Tetragonal Ba4Ti4P7N from first principles

Ba4Ti4P7N was built from BaTiN2 (P4/nmm; itself a constructed crystal) by replacing 87.5% of the N by P in an ordered pattern.

Method
r2SCAN: meta-GGA DFT (VASP), gave the structure
HSE06: hybrid DFT (VASP), at the r2SCAN geometry
PBEsol: plane-wave DFT (VASP), relaxed for itself

Computing times, on virtual CPUs of a shared Intel Xeon server
Method | k-points | One run
r2SCAN (VASP) | 6×6×6 | 3.8 min on 16 CPUs
PBEsol (VASP) | 6×6×6 | 3.6 min on 12 CPUs
HSE06 (VASP) | 6×6×6 | 86 min on 16 CPUs
One run is the wall time to compute the 16-atom cell from scratch, at fixed geometry with those k-points, plus any analysis of its bands, orbitals and charges, which differs between methods. HSE06 (VASP) takes its exact exchange from every second k-point along each axis.

The formation energy's elemental references include orthorhombic P. HSE06 tends to make a metal's bands too wide and its moments too large, so a GGA is often nearer to measurement. The density of states is a broadened average over interpolated bands, and can be 20% or more from the value at the Fermi level itself.

Structure
The crystal is tetragonal (I-42m). Its primitive cell in extended XYZ format, in Å:
16
Lattice="-4.6019 4.6019 0 -4.6019 -4.6019 0 4.6019 0 9.1655" pbc="T T T"
N 0 0 0
P -4.602 0 0
P -2.301 -2.301 0
P -2.301 2.301 0
P 2.486 0 6.177
P -2.486 0 6.177
P -4.602 -2.486 2.988
P -4.602 2.486 2.988
Ti 2.572 0 8.457
Ti -2.572 0 8.457
Ti -4.602 -2.572 0.709
Ti -4.602 2.572 0.709
Ba -6.738 0 2.906
Ba -2.465 0 2.906
Ba 0 2.136 6.259
Ba 0 -2.136 6.259

Properties
Property | r2SCAN | HSE06 | PBEsol
Formation energy (eV/atom) | −1.249 | n/a | −1.088
Volume per atom (Å³) | 24.26 | n/a | 23.25
Density of states within 0.4 eV of E_F (states/eV per atom) | 0.15 | 0.08 | 0.23

It has no band gap in r2SCAN, and the states at the Fermi level are mainly Ti d and P p. It has none in HSE06 either.

Stability
At 0 K, the machine-learned potential MACE-MPA-0 finds no imaginary vibration in a supercell of 64 atoms. Its r2SCAN energy of mixing from BaTiN2 and BaTiP2 in the P4/nmm structure is +46 meV/atom.